Relaxed structures from a DFT study of a neutral C atom on Ge's site in Cl-covered Ge(110)

They can include metastable forms and reference structures, such as a clean host or a free molecule. Learned potentials proposed many of the starting structures, and made any amorphous part.

A slab (CCl12Ge107H12), relaxed in r2SCAN+rVV10 with the first 24 atoms held:
132
Lattice="12.0007 0 0 0 11.3144 0 0 0 32.5" pbc="T T F"
H 0 0.889 6
H 4 0.889 6
H 8.001 0.889 6
H 2 3.354 6
H 6 3.354 6
H 10.001 3.354 6
H 0 6.546 6
H 4 6.546 6
H 8.001 6.546 6
H 2 9.011 6
H 6 9.011 6
H 10.001 9.011 6
Ge 0 0 7.257
Ge 4 0 7.257
Ge 8.001 0 7.257
Ge 2 4.243 7.257
Ge 6 4.243 7.257
Ge 10.001 4.243 7.257
Ge 0 5.657 7.257
Ge 4 5.657 7.257
Ge 8.001 5.657 7.257
Ge 2 9.9 7.257
Ge 6 9.9 7.257
Ge 10.001 9.9 7.257
Ge 0 1.415 9.237
Ge 4 1.415 9.235
Ge 8.001 1.415 9.237
Ge 2 2.827 9.236
Ge 6 2.827 9.236
Ge 10.001 2.827 9.239
Ge -0.001 7.074 9.235
Ge 4 7.074 9.235
Ge 8.001 7.074 9.235
Ge 2 8.486 9.24
Ge 6.001 8.486 9.24
Ge 10.001 8.486 9.24
Ge 0 0.001 11.23
Ge 4 0 11.228
Ge 8 0.001 11.23
Ge 2 4.243 11.227
Ge 6.001 4.243 11.227
Ge 10.001 4.242 11.234
Ge -0.001 5.657 11.225
Ge 4 5.658 11.225
Ge 8.001 5.657 11.224
Ge 1.999 9.899 11.237
Ge 6.001 9.899 11.237
Ge 10.001 9.901 11.237
Ge 0 1.415 13.227
Ge 4 1.418 13.221
Ge 8 1.415 13.227
Ge 1.999 2.833 13.227
Ge 6.001 2.833 13.227
Ge 10 2.829 13.236
Ge 4 7.072 13.221
Ge 8.003 7.069 13.221
Ge 11.998 7.069 13.221
Ge 1.999 8.484 13.238
Ge 6.002 8.484 13.238
Ge 10 8.485 13.237
Ge 1.997 4.249 15.225
Ge 6.003 4.249 15.225
Ge 10 4.23 15.248
Ge 4 5.66 15.217
Ge 8.009 5.66 15.22
Ge 11.992 5.66 15.22
Ge 1.999 9.9 15.24
Ge 6.002 9.9 15.24
Ge 10.001 9.898 15.242
Ge 4 11.313 15.213
Ge 8.003 11.311 15.221
Ge 11.998 11.311 15.221
Ge 0.007 1.397 17.223
Ge 4 1.412 17.203
Ge 7.993 1.397 17.223
Ge 1.993 2.819 17.211
Ge 6.008 2.819 17.211
Ge 4 7.088 17.203
Ge 8.011 7.082 17.21
Ge 11.99 7.082 17.211
Ge 1.994 8.489 17.248
Ge 6.006 8.489 17.249
Ge 10 2.811 17.258
Ge 10 8.517 17.272
Ge 4 5.622 19.145
Ge 0.04 0.013 19.243
Ge 7.961 0.012 19.244
Ge 1.993 4.24 19.196
Ge 6.007 4.24 19.196
Ge 8.006 5.664 19.191
Ge 11.995 5.664 19.193
Ge 4 11.296 19.184
Ge 10 4.243 19.254
Ge 2.023 9.866 19.286
Ge 5.977 9.866 19.286
Ge 10.001 9.962 19.285
Ge 4 1.42 21.14
Ge 8.025 7.132 21.14
Ge 11.976 7.131 21.142
Ge 0.045 1.482 21.206
Ge 7.955 1.482 21.208
Ge 2.064 2.877 21.228
Ge 5.936 2.877 21.227
Ge 4 6.887 21.215
Ge 10 2.811 21.259
Ge 2.046 8.395 21.284
Ge 5.954 8.395 21.284
Ge 10.001 8.542 21.285
C 4.001 5.66 22.821
Ge 2.288 4.551 23.025
Ge 5.714 4.551 23.024
Ge 0.071 5.666 23.049
Ge 7.93 5.667 23.047
Ge 0.05 0.012 23.133
Ge 7.95 0.011 23.136
Ge 4 11.296 23.088
Ge 10 4.329 23.18
Ge 2.021 9.923 23.21
Ge 5.979 9.923 23.211
Ge 10.001 10.046 23.258
Cl 4.002 6.807 24.2
Cl 3.999 1.093 24.918
Cl 0.176 1.184 24.927
Cl 7.825 1.179 24.931
Cl 8.018 6.796 24.867
Cl 11.982 6.792 24.871
Cl 2.278 3.915 25.073
Cl 5.725 3.913 25.071
Cl 9.998 3.677 25.223
Cl 2.096 9.274 25.263
Cl 5.902 9.275 25.264
Cl 10.003 9.405 25.311

A slab (CCl12Ge107H12), relaxed in r2SCAN+rVV10 with the first 24 atoms held:
132
Lattice="12.0007 0 0 0 11.3144 0 0 0 32.5" pbc="T T F"
H 0 0.889 6
H 4 0.889 6
H 8.001 0.889 6
H 2 3.354 6
H 6 3.354 6
H 10.001 3.354 6
H 0 6.546 6
H 4 6.546 6
H 8.001 6.546 6
H 2 9.011 6
H 6 9.011 6
H 10.001 9.011 6
Ge 0 0 7.257
Ge 4 0 7.257
Ge 8.001 0 7.257
Ge 2 4.243 7.257
Ge 6 4.243 7.257
Ge 10.001 4.243 7.257
Ge 0 5.657 7.257
Ge 4 5.657 7.257
Ge 8.001 5.657 7.257
Ge 2 9.9 7.257
Ge 6 9.9 7.257
Ge 10.001 9.9 7.257
Ge 0.001 1.417 9.235
Ge 4 1.416 9.236
Ge 8 1.417 9.235
Ge 2.001 2.83 9.24
Ge 6 2.83 9.24
Ge 10.001 2.828 9.239
Ge 0 7.074 9.234
Ge 4 7.071 9.242
Ge 8.001 7.074 9.234
Ge 2.001 8.483 9.237
Ge 6 8.484 9.237
Ge 10.001 8.486 9.239
Ge 2 4.247 11.236
Ge 6.001 4.247 11.236
Ge 10.001 4.246 11.232
Ge 4 5.661 11.243
Ge 8.002 5.662 11.227
Ge 11.999 5.662 11.227
Ge 2 9.896 11.232
Ge 6 9.896 11.232
Ge 10.001 9.901 11.235
Ge 0.002 11.313 11.225
Ge 4 11.311 11.226
Ge 7.999 11.313 11.225
Ge 0.001 1.416 13.217
Ge 4 1.415 13.218
Ge 8 1.417 13.217
Ge 2.001 2.829 13.233
Ge 5.999 2.829 13.233
Ge 10.001 2.828 13.229
Ge 4 7.07 13.25
Ge 8.007 7.073 13.226
Ge 11.995 7.073 13.226
Ge 1.999 8.484 13.235
Ge 6.001 8.484 13.235
Ge 10.001 8.5 13.246
Ge 0.01 0.017 15.219
Ge 4 0.008 15.216
Ge 7.991 0.017 15.219
Ge 1.999 4.242 15.236
Ge 6.002 4.242 15.236
Ge 10.001 4.217 15.247
Ge 8.007 5.647 15.214
Ge 11.994 5.647 15.214
Ge 1.998 9.908 15.227
Ge 6.002 9.908 15.227
Ge 4 5.649 15.253
Ge 10.001 9.919 15.255
Ge 0.04 1.413 17.229
Ge 4 1.43 17.207
Ge 7.961 1.412 17.229
Ge 0.001 7.064 17.201
Ge 4 7.087 17.242
Ge 7.999 7.064 17.2
Ge 2.001 8.485 17.219
Ge 6 8.484 17.218
Ge 10.001 8.476 17.243
Ge 10.001 2.786 17.255
Ge 2.027 2.874 17.268
Ge 5.974 2.874 17.268
Ge 10.001 4.22 19.241
Ge 8.011 5.639 19.183
Ge 11.991 5.639 19.183
Ge 10.001 9.896 19.249
Ge 0.037 11.25 19.184
Ge 7.964 11.25 19.184
Ge 4 11.306 19.176
Ge 2.046 4.316 19.282
Ge 5.956 4.316 19.282
Ge 2.056 9.833 19.261
Ge 5.945 9.833 19.261
Ge 4.001 5.861 19.373
C 4.001 7.08 21.028
Ge 0.023 1.399 21.109
Ge 7.978 1.399 21.109
Ge 0.049 7.097 21.123
Ge 7.952 7.097 21.123
Ge 4 1.404 21.159
Ge 10.001 2.749 21.215
Ge 2.01 2.801 21.22
Ge 5.991 2.801 21.22
Ge 2.278 8.258 21.189
Ge 5.723 8.259 21.189
Ge 10.001 8.498 21.271
Ge 4.001 5.837 22.601
Ge 2.044 4.424 23.038
Ge 5.957 4.424 23.038
Ge 8.037 5.628 23.03
Ge 11.965 5.627 23.03
Ge 0.076 11.227 23.003
Ge 7.925 11.227 23.003
Ge 2.066 9.819 23.141
Ge 5.935 9.819 23.141
Ge 4 11.262 23.097
Ge 10.001 4.234 23.156
Ge 10.001 10.009 23.24
Cl 4 7.118 24.33
Cl 0.303 1.182 24.724
Cl 7.699 1.182 24.725
Cl 8.076 6.766 24.844
Cl 11.927 6.766 24.844
Cl 4.001 1.064 24.917
Cl 2.269 3.918 25.111
Cl 5.732 3.918 25.111
Cl 10.001 3.549 25.19
Cl 1.931 9.348 25.244
Cl 6.07 9.347 25.243
Cl 10.001 9.442 25.312

A slab (CCl12Ge107H12), relaxed in r2SCAN+rVV10 with the first 24 atoms held:
132
Lattice="12.0007 0 0 0 11.3144 0 0 0 32.5" pbc="T T F"
H 0 0.889 6
H 4 0.889 6
H 8.001 0.889 6
H 2 3.354 6
H 6 3.354 6
H 10.001 3.354 6
H 0 6.546 6
H 4 6.546 6
H 8.001 6.546 6
H 2 9.011 6
H 6 9.011 6
H 10.001 9.011 6
Ge 0 0 7.257
Ge 4 0 7.257
Ge 8.001 0 7.257
Ge 2 4.243 7.257
Ge 6 4.243 7.257
Ge 10.001 4.243 7.257
Ge 0 5.657 7.257
Ge 4 5.657 7.257
Ge 8.001 5.657 7.257
Ge 2 9.9 7.257
Ge 6 9.9 7.257
Ge 10.001 9.9 7.257
Ge 0.002 1.418 9.233
Ge 4 1.419 9.232
Ge 7.999 1.418 9.233
Ge 2 2.831 9.238
Ge 6 2.831 9.238
Ge 10.001 2.826 9.237
Ge 4 7.068 9.248
Ge 8.002 7.071 9.235
Ge 11.999 7.071 9.235
Ge 2.001 8.481 9.238
Ge 6 8.481 9.238
Ge 10.001 8.483 9.237
Ge 1.999 4.248 11.232
Ge 6.001 4.248 11.232
Ge 10 4.231 11.239
Ge 8.007 5.658 11.228
Ge 11.994 5.658 11.228
Ge 2.002 9.899 11.23
Ge 5.998 9.899 11.229
Ge 10.001 9.902 11.229
Ge 0.002 11.311 11.219
Ge 4 11.313 11.216
Ge 7.999 11.311 11.219
Ge 4 5.66 11.256
Ge 0.012 1.397 13.219
Ge 4 1.409 13.208
Ge 7.989 1.397 13.219
Ge 1.999 2.823 13.219
Ge 6.001 2.823 13.219
Ge 10.001 2.808 13.24
Ge 8.006 7.083 13.217
Ge 11.995 7.083 13.217
Ge 2.001 8.487 13.232
Ge 6 8.487 13.232
Ge 10.001 8.513 13.244
Ge 4 7.078 13.267
Ge 0.041 0.006 15.233
Ge 7.96 0.006 15.234
Ge 2.003 4.245 15.209
Ge 5.998 4.245 15.21
Ge 10 4.253 15.219
Ge 0.003 5.663 15.202
Ge 7.998 5.663 15.202
Ge 10 9.946 15.249
Ge 4 11.306 15.199
Ge 4 5.647 15.27
Ge 2.03 9.859 15.259
Ge 5.97 9.859 15.259
Ge 4 1.425 17.171
Ge 0.035 1.477 17.196
Ge 7.965 1.477 17.196
Ge 10.001 2.843 17.221
Ge 8.004 7.091 17.185
Ge 11.997 7.091 17.185
Ge 10.001 8.506 17.226
Ge 2.056 2.904 17.252
Ge 5.944 2.904 17.252
Ge 2.048 8.416 17.273
Ge 5.953 8.416 17.273
Ge 4 6.87 17.423
Ge 0.011 0.014 19.132
Ge 7.99 0.014 19.132
C 4 5.665 19.105
Ge 4 0.004 19.15
Ge 10.001 4.264 19.217
Ge 2.275 4.46 19.198
Ge 5.726 4.461 19.198
Ge 0.062 5.67 19.155
Ge 7.939 5.67 19.155
Ge 2.001 9.909 19.217
Ge 6 9.909 19.217
Ge 10 9.935 19.222
Ge 4 6.881 20.753
Ge 0.05 1.516 21.03
Ge 7.951 1.516 21.03
Ge 4 1.437 21.113
Ge 8.012 7.112 21.106
Ge 11.988 7.112 21.106
Ge 2.052 8.391 21.144
Ge 5.948 8.391 21.144
Ge 10.001 2.823 21.202
Ge 2.067 2.909 21.171
Ge 5.934 2.909 21.171
Ge 10 8.515 21.231
Ge 4.001 5.61 22.811
Ge 0.072 0.026 22.932
Ge 7.928 0.026 22.932
Ge 8.013 5.663 23.042
Ge 11.988 5.664 23.041
Ge 4 11.283 23.026
Ge 2.026 9.904 23.111
Ge 5.974 9.904 23.111
Ge 10.001 10.096 23.117
Ge 2.001 4.34 23.177
Ge 5.999 4.339 23.178
Ge 10.001 4.302 23.163
Cl 4 7.163 24.303
Cl 0.179 1.236 24.701
Cl 7.822 1.236 24.701
Cl 4 1.153 24.808
Cl 8.067 6.842 24.829
Cl 11.934 6.842 24.828
Cl 10.001 3.666 25.215
Cl 1.924 9.424 25.211
Cl 6.077 9.425 25.211
Cl 10 9.536 25.192
Cl 2.106 3.841 25.266
Cl 5.894 3.841 25.267

A slab (CCl12Ge107H12), relaxed in r2SCAN+rVV10 with the first 24 atoms held:
132
Lattice="12.0007 0 0 0 11.3144 0 0 0 32.5" pbc="T T F"
H 0 0.889 6
H 4 0.889 6
H 8.001 0.889 6
H 2 3.354 6
H 6 3.354 6
H 10.001 3.354 6
H 0 6.546 6
H 4 6.546 6
H 8.001 6.546 6
H 2 9.011 6
H 6 9.011 6
H 10.001 9.011 6
Ge 0 0 7.257
Ge 4 0 7.257
Ge 8.001 0 7.257
Ge 2 4.243 7.257
Ge 6 4.243 7.257
Ge 10.001 4.243 7.257
Ge 0 5.657 7.257
Ge 4 5.657 7.257
Ge 8.001 5.657 7.257
Ge 2 9.9 7.257
Ge 6 9.9 7.257
Ge 10.001 9.9 7.257
Ge 0.002 1.419 9.231
Ge 4 1.418 9.23
Ge 7.999 1.419 9.231
Ge 2.003 2.829 9.237
Ge 5.998 2.829 9.238
Ge 10.001 2.825 9.235
Ge 8.006 7.072 9.236
Ge 11.996 7.072 9.236
Ge 2.001 8.48 9.236
Ge 6 8.48 9.236
Ge 10.001 8.495 9.244
Ge 4 7.066 9.259
Ge 0.013 0.015 11.227
Ge 4 0.004 11.217
Ge 7.987 0.015 11.227
Ge 2.001 4.243 11.233
Ge 5.999 4.243 11.233
Ge 10.001 4.217 11.244
Ge 8.006 5.646 11.221
Ge 11.995 5.646 11.221
Ge 2.001 9.903 11.22
Ge 5.999 9.903 11.22
Ge 10.001 9.921 11.239
Ge 4 5.653 11.275
Ge 0.042 1.406 13.243
Ge 4 1.422 13.208
Ge 7.959 1.406 13.243
Ge 10.001 2.781 13.245
Ge 0.003 7.066 13.204
Ge 7.998 7.066 13.204
Ge 2.004 8.483 13.21
Ge 5.996 8.483 13.21
Ge 10.001 8.476 13.216
Ge 2.031 2.871 13.257
Ge 5.97 2.871 13.257
Ge 4 7.079 13.288
Ge 10.001 4.225 15.217
Ge 8.005 5.641 15.188
Ge 11.996 5.641 15.188
Ge 10.001 9.885 15.216
Ge 0.036 11.25 15.211
Ge 7.965 11.25 15.211
Ge 4 11.305 15.184
Ge 2.046 4.312 15.269
Ge 5.955 4.312 15.268
Ge 2.059 9.823 15.251
Ge 5.942 9.823 15.251
Ge 4 5.856 15.451
C 4 7.062 17.146
Ge 0.007 1.397 17.152
Ge 4 1.408 17.169
Ge 7.994 1.397 17.152
Ge 1.998 2.819 17.205
Ge 6.002 2.819 17.205
Ge 10.001 2.801 17.211
Ge 0.065 7.06 17.161
Ge 7.936 7.06 17.161
Ge 2.274 8.275 17.199
Ge 5.727 8.275 17.199
Ge 10.001 8.469 17.211
Ge 4 5.847 18.821
Ge 2.047 4.315 19.142
Ge 5.954 4.316 19.142
Ge 8.006 5.64 19.129
Ge 11.996 5.64 19.13
Ge 0.038 11.241 19.082
Ge 7.963 11.241 19.082
Ge 4 11.293 19.145
Ge 10.001 4.228 19.211
Ge 2.056 9.816 19.169
Ge 5.944 9.816 19.169
Ge 10.001 9.89 19.207
Ge 4 7.105 20.915
Ge 0.049 1.425 21.007
Ge 7.951 1.425 21.008
Ge 4.001 1.42 21.099
Ge 8.004 7.087 21.082
Ge 11.998 7.087 21.082
Ge 10.001 2.755 21.178
Ge 2.037 2.852 21.16
Ge 5.964 2.852 21.16
Ge 2.005 8.461 21.22
Ge 5.996 8.461 21.22
Ge 10.001 8.475 21.221
Ge 4 5.641 22.826
Ge 0.031 0.018 22.965
Ge 7.969 0.018 22.966
Ge 8.019 5.631 23.001
Ge 11.984 5.631 23.002
Ge 4.001 11.294 23.043
Ge 2.006 4.332 23.132
Ge 5.995 4.333 23.131
Ge 10.001 10.031 23.136
Ge 10.001 4.259 23.151
Ge 1.998 9.959 23.18
Ge 6.003 9.958 23.181
Cl 4 7.074 24.438
Cl 0.048 1.296 24.689
Cl 7.953 1.296 24.69
Cl 4.001 1.172 24.82
Cl 8.045 6.856 24.76
Cl 11.958 6.855 24.76
Cl 2.099 3.822 25.218
Cl 5.902 3.823 25.218
Cl 10.001 3.768 25.248
Cl 10.001 9.49 25.218
Cl 1.933 9.442 25.269
Cl 6.068 9.44 25.269

A slab (CCl12Ge107H12), relaxed in r2SCAN+rVV10 with the first 24 atoms held:
132
Lattice="12.0007 0 0 0 11.3144 0 0 0 32.5" pbc="T T F"
H 0 0.889 6
H 4 0.889 6
H 8.001 0.889 6
H 2 3.354 6
H 6 3.354 6
H 10.001 3.354 6
H 0 6.546 6
H 4 6.546 6
H 8.001 6.546 6
H 2 9.011 6
H 6 9.011 6
H 10.001 9.011 6
Ge 0 0 7.257
Ge 4 0 7.257
Ge 8.001 0 7.257
Ge 2 4.243 7.257
Ge 6 4.243 7.257
Ge 10.001 4.243 7.257
Ge 0 5.657 7.257
Ge 4 5.657 7.257
Ge 8.001 5.657 7.257
Ge 2 9.9 7.257
Ge 6 9.9 7.257
Ge 10.001 9.9 7.257
Ge 4 1.422 9.225
Ge 10.001 2.793 9.234
Ge 0.004 7.07 9.227
Ge 7.997 7.07 9.227
Ge 2.009 8.475 9.221
Ge 5.992 8.475 9.221
Ge 10.001 8.473 9.225
Ge 0.035 1.407 9.251
Ge 7.966 1.407 9.251
Ge 2.03 2.865 9.259
Ge 5.971 2.865 9.259
Ge 4 7.066 9.282
Ge 10.001 4.222 11.208
Ge 8.006 5.639 11.202
Ge 11.995 5.638 11.202
Ge 2.059 9.822 11.248
Ge 5.941 9.822 11.248
Ge 10.001 9.891 11.21
Ge 0.036 11.254 11.223
Ge 4 11.304 11.195
Ge 7.964 11.254 11.223
Ge 2.041 4.306 11.261
Ge 5.959 4.306 11.261
Ge 4 5.843 11.454
Ge 0.008 1.393 13.174
Ge 4 1.408 13.18
Ge 7.993 1.393 13.174
Ge 1.998 2.818 13.194
Ge 6.003 2.818 13.194
Ge 10.001 2.798 13.195
Ge 0.064 7.059 13.175
C 4 7.057 13.16
Ge 7.936 7.058 13.175
Ge 2.274 8.272 13.187
Ge 5.727 8.272 13.187
Ge 10.001 8.469 13.193
Ge 4 5.85 14.864
Ge 2.045 4.313 15.123
Ge 5.955 4.313 15.123
Ge 2.06 9.814 15.142
Ge 5.94 9.814 15.142
Ge 0.037 11.243 15.116
Ge 7.963 11.243 15.116
Ge 10.001 4.225 15.183
Ge 8.005 5.642 15.151
Ge 11.996 5.642 15.151
Ge 10.001 9.882 15.184
Ge 4 11.3 15.162
Ge 4 7.082 17.019
Ge 0.042 1.404 17.078
Ge 4 1.42 17.132
Ge 7.959 1.404 17.078
Ge 2.03 2.867 17.138
Ge 5.971 2.868 17.138
Ge 0.003 7.066 17.132
Ge 7.997 7.066 17.132
Ge 10.001 2.778 17.155
Ge 2.005 8.481 17.192
Ge 5.996 8.481 17.192
Ge 10.001 8.474 17.189
Ge 4 5.64 19.002
Ge 0.014 0.012 19.084
Ge 4 0 19.115
Ge 7.987 0.012 19.084
Ge 8.007 5.637 19.102
Ge 11.995 5.637 19.102
Ge 2.002 4.241 19.175
Ge 5.999 4.241 19.175
Ge 10.001 4.213 19.173
Ge 1.999 9.908 19.195
Ge 6.001 9.908 19.195
Ge 10.001 9.926 19.173
Ge 0.004 1.435 21.047
Ge 7.997 1.436 21.048
Ge 4 7.09 20.96
Ge 8.011 7.092 21.05
Ge 11.991 7.092 21.05
Ge 4.001 1.426 21.077
Ge 2.005 2.814 21.191
Ge 5.996 2.815 21.191
Ge 10.001 2.809 21.199
Ge 2 8.463 21.19
Ge 6.001 8.463 21.19
Ge 10.001 8.492 21.189
Ge 4.001 5.656 22.895
Ge 8.008 5.656 22.986
Ge 11.994 5.656 22.986
Ge 0.011 11.306 22.976
Ge 4 11.293 23.007
Ge 7.99 11.306 22.976
Ge 2.003 4.333 23.134
Ge 5.999 4.334 23.133
Ge 10.001 4.313 23.156
Ge 2 9.957 23.162
Ge 6 9.957 23.162
Ge 10.001 9.99 23.156
Cl 4 7.004 24.569
Cl 0.028 1.27 24.699
Cl 7.974 1.269 24.7
Cl 8.007 6.898 24.732
Cl 11.995 6.898 24.732
Cl 4.001 1.213 24.758
Cl 2.048 3.818 25.221
Cl 5.954 3.818 25.221
Cl 10.001 3.787 25.242
Cl 10.001 9.462 25.241
Cl 1.97 9.457 25.257
Cl 6.031 9.457 25.256
